Relaxed structures: Co(0001) on TiO2(110) (brookite structure)

The metal film is strained to fit the substrate, and the learned potential PET-MAD placed it. DFT then relaxed the substrate's upper half and the film's two nearest planes, with the rest of the film rigid.

The substrate's slab alone (64 O and 32 Ti atoms), relaxed in r2SCAN+rVV10:
96
Lattice="-10.5028 0 0 0 -10.8867 0 0 0 26.3575" pbc="T T F"
O -6.05 -8.912 5.5
O -6.05 -3.469 5.5
O -0.985 -7.165 5.784
O -0.985 -1.721 5.784
O -8.752 -6.573 5.97
O -8.752 -1.13 5.97
O -8.629 -9.022 6.11
O -3.241 -5.685 6.058
O -8.629 -3.579 6.11
O -3.241 -0.241 6.058
Ti -4.798 -10.09 6.253
Ti -7.122 -7.703 6.277
Ti -4.798 -4.647 6.253
Ti -7.122 -2.26 6.277
O -0.433 -9.893 6.459
O -3.63 -8.641 6.528
O -6.075 -6.177 6.454
O -0.433 -4.45 6.459
O -3.63 -3.197 6.528
O -6.075 -0.733 6.454
Ti -10.172 -7.952 6.616
Ti -10.172 -2.508 6.616
Ti -1.69 -5.804 6.922
Ti -1.69 -0.36 6.922
Ti -9.16 -10.578 7.065
Ti -9.16 -5.135 7.065
O -10.273 -6.454 7.96
O -10.273 -1.01 7.96
O -5.045 -9.988 8.089
O -5.045 -4.544 8.089
O -7.306 -7.663 8.161
O -7.306 -2.22 8.161
Ti -3.477 -8.562 8.275
Ti -3.477 -3.119 8.275
O -7.833 -10.378 8.415
O -1.94 -7.458 8.383
O -7.833 -4.935 8.415
O -1.94 -2.015 8.383
O -9.879 -8.88 8.496
O -9.879 -3.437 8.496
O -2.271 -10.222 8.569
Ti -6.151 -5.982 8.569
O -2.271 -4.778 8.569
Ti -6.151 -0.538 8.569
O -4.761 -7.26 8.73
O -4.761 -1.816 8.73
Ti -8.133 -8.681 9.537
Ti -0.387 -7.649 9.452
Ti -8.133 -3.237 9.537
Ti -0.387 -2.206 9.452
O -3.785 -9.079 10.257
O -9.09 -7.319 10.336
O -3.757 -3.6 10.319
Ti -2.325 -10.367 10.427
O -6.1 -5.974 10.409
Ti -2.334 -4.915 10.432
O -6.188 -0.502 10.449
O -9.139 -2.046 10.51
O -0.677 -5.981 10.627
O -6.546 -3.328 10.595
O -0.674 -0.544 10.6
Ti -4.979 -7.728 10.736
Ti -4.993 -2.267 10.683
O -1.154 -8.716 10.81
O -6.724 -8.533 10.773
O -1.2 -3.254 10.816
O -3.421 -6.371 10.892
O -3.446 -0.909 10.919
O -8.818 -9.819 11.041
O -8.663 -4.498 11.004
Ti -9.724 -5.897 11.838
Ti -9.776 -0.327 11.95
Ti -6.631 -5.017 12.075
Ti -8.208 -8.347 12.281
Ti -8.838 -3.062 12.376
O -5.262 -1.843 12.435
Ti -6.497 -0.163 12.358
O -2.428 -10.134 12.481
O -4.777 -7.695 12.5
O -7.784 -6.47 12.498
O -2.379 -4.76 12.512
O -8.05 -1.181 12.599
Ti -1.145 -8.705 12.695
O -9.994 -7.608 12.724
Ti -1.344 -3.218 12.704
Ti -3.565 -6.31 12.752
Ti -3.604 -0.691 12.783
O -5.088 -5.158 12.931
O -10.221 -4.497 12.945
O -10.371 -2.015 12.877
O -10.435 -10.118 13.164
O -7.38 -9.526 13.238
O -7.48 -3.787 13.225
O -5.011 -10.51 13.277
O -2.203 -7.436 13.422
O -2.544 -2.076 13.432

The substrate's slab alone (64 O and 32 Ti atoms), relaxed in r2SCAN+rVV10:
96
Lattice="-10.5028 0 0 0 -10.8867 0 0 0 26.3575" pbc="T T F"
O -6.05 -8.912 5.5
O -6.05 -3.469 5.5
O -0.985 -7.165 5.784
O -0.985 -1.721 5.784
O -8.752 -6.573 5.97
O -8.752 -1.13 5.97
O -8.629 -9.022 6.11
O -3.241 -5.685 6.058
O -8.629 -3.579 6.11
O -3.241 -0.241 6.058
Ti -4.798 -10.09 6.253
Ti -7.122 -7.703 6.277
Ti -4.798 -4.647 6.253
Ti -7.122 -2.26 6.277
O -0.433 -9.893 6.459
O -3.63 -8.641 6.528
O -6.075 -6.177 6.454
O -0.433 -4.45 6.459
O -3.63 -3.197 6.528
O -6.075 -0.733 6.454
Ti -10.172 -7.952 6.616
Ti -10.172 -2.508 6.616
Ti -1.69 -5.804 6.922
Ti -1.69 -0.36 6.922
Ti -9.16 -10.578 7.065
Ti -9.16 -5.135 7.065
O -10.273 -6.454 7.96
O -10.273 -1.01 7.96
O -5.045 -9.988 8.089
O -5.045 -4.544 8.089
O -7.306 -7.663 8.161
O -7.306 -2.22 8.161
Ti -3.477 -8.562 8.275
Ti -3.477 -3.119 8.275
O -7.833 -10.378 8.415
O -1.94 -7.458 8.383
O -7.833 -4.935 8.415
O -1.94 -2.015 8.383
O -9.879 -8.88 8.496
O -9.879 -3.437 8.496
O -2.271 -10.222 8.569
Ti -6.151 -5.982 8.569
O -2.271 -4.778 8.569
Ti -6.151 -0.538 8.569
O -4.761 -7.26 8.73
O -4.761 -1.816 8.73
Ti -8.133 -8.681 9.537
Ti -0.387 -7.649 9.452
Ti -8.133 -3.237 9.537
Ti -0.387 -2.206 9.452
O -3.758 -9.068 10.261
O -3.758 -3.625 10.261
Ti -2.367 -10.345 10.422
O -6.245 -6.103 10.422
Ti -2.367 -4.902 10.422
O -6.245 -0.66 10.422
O -9.143 -7.447 10.493
O -9.143 -2.004 10.493
O -6.58 -8.866 10.607
O -0.686 -5.949 10.575
O -6.58 -3.423 10.607
O -0.686 -0.506 10.575
Ti -5.041 -7.764 10.715
Ti -5.041 -2.321 10.715
O -1.213 -8.663 10.83
O -1.213 -3.22 10.83
O -3.473 -6.34 10.902
O -3.473 -0.897 10.902
O -8.748 -9.874 11.029
O -8.748 -4.431 11.029
Ti -9.863 -5.748 11.924
Ti -9.863 -0.304 11.924
Ti -6.827 -10.522 12.068
Ti -6.827 -5.079 12.068
Ti -8.847 -8.372 12.373
Ti -8.847 -2.929 12.373
O -2.442 -10.151 12.536
O -4.887 -7.687 12.464
O -8.085 -6.434 12.53
O -2.442 -4.707 12.536
O -4.887 -2.244 12.464
O -8.085 -0.991 12.53
Ti -1.395 -8.624 12.715
Ti -3.719 -6.238 12.739
Ti -1.395 -3.18 12.715
Ti -3.719 -0.794 12.739
O -5.277 -10.643 12.934
O -10.391 -7.304 12.879
O -5.277 -5.2 12.934
O -10.391 -1.861 12.879
O -10.268 -9.753 13.019
O -10.268 -4.31 13.019
O -7.532 -9.163 13.206
O -7.532 -3.719 13.206
O -2.467 -7.416 13.494
O -2.467 -1.972 13.494

The strained film alone (92 Co atoms), relaxed in r2SCAN+rVV10:
92
Lattice="-10.5028 0 0 0 -10.8867 0 0 0 26.3575" pbc="T T F"
Co -6.771 -10.496 15.678
Co -2.661 -10.023 15.678
Co -9.055 -9.55 15.678
Co -4.945 -9.076 15.678
Co -0.835 -8.603 15.678
Co -7.228 -8.129 15.678
Co -3.118 -7.656 15.678
Co -9.511 -7.183 15.678
Co -5.401 -6.709 15.678
Co -1.292 -6.236 15.678
Co -7.685 -5.763 15.678
Co -3.575 -5.289 15.678
Co -9.968 -4.816 15.678
Co -5.858 -4.343 15.678
Co -1.748 -3.869 15.678
Co -8.141 -3.396 15.678
Co -4.031 -2.923 15.678
Co -10.424 -2.449 15.678
Co -6.315 -1.976 15.678
Co -2.205 -1.503 15.678
Co -8.598 -1.029 15.678
Co -4.488 -0.556 15.678
Co -0.378 -0.083 15.678
Co -9.497 -10.882 17.65
Co -5.387 -10.409 17.65
Co -1.277 -9.936 17.65
Co -7.67 -9.462 17.65
Co -3.561 -8.989 17.65
Co -9.954 -8.516 17.65
Co -5.844 -8.042 17.65
Co -1.734 -7.569 17.65
Co -8.127 -7.096 17.65
Co -4.017 -6.622 17.65
Co -10.41 -6.149 17.65
Co -6.3 -5.676 17.65
Co -2.191 -5.202 17.65
Co -8.584 -4.729 17.65
Co -4.474 -4.256 17.65
Co -0.364 -3.782 17.65
Co -6.757 -3.309 17.65
Co -2.647 -2.836 17.65
Co -9.04 -2.362 17.65
Co -4.931 -1.889 17.65
Co -0.821 -1.416 17.65
Co -7.214 -0.942 17.65
Co -3.104 -0.469 17.65
Co -6.783 -10.47 19.733
Co -2.673 -9.997 19.733
Co -9.066 -9.524 19.733
Co -4.956 -9.05 19.733
Co -0.846 -8.577 19.733
Co -7.239 -8.104 19.733
Co -3.129 -7.63 19.733
Co -9.523 -7.157 19.733
Co -5.413 -6.684 19.733
Co -1.303 -6.21 19.733
Co -7.696 -5.737 19.733
Co -3.586 -5.264 19.733
Co -9.979 -4.79 19.733
Co -5.869 -4.317 19.733
Co -1.76 -3.844 19.733
Co -8.153 -3.37 19.733
Co -4.043 -2.897 19.733
Co -10.436 -2.424 19.733
Co -6.326 -1.95 19.733
Co -2.216 -1.477 19.733
Co -8.609 -1.004 19.733
Co -4.499 -0.53 19.733
Co -0.39 -0.057 19.733
Co -9.523 -10.786 21.736
Co -5.413 -10.313 21.736
Co -1.303 -9.839 21.736
Co -7.696 -9.366 21.736
Co -3.586 -8.893 21.736
Co -9.979 -8.419 21.736
Co -5.869 -7.946 21.736
Co -1.76 -7.473 21.736
Co -8.153 -6.999 21.736
Co -4.043 -6.526 21.736
Co -10.436 -6.053 21.736
Co -6.326 -5.579 21.736
Co -2.216 -5.106 21.736
Co -8.609 -4.633 21.736
Co -4.499 -4.159 21.736
Co -0.39 -3.686 21.736
Co -6.783 -3.213 21.736
Co -2.673 -2.739 21.736
Co -9.066 -2.266 21.736
Co -4.956 -1.793 21.736
Co -0.846 -1.319 21.736
Co -7.239 -0.846 21.736
Co -3.129 -0.373 21.736
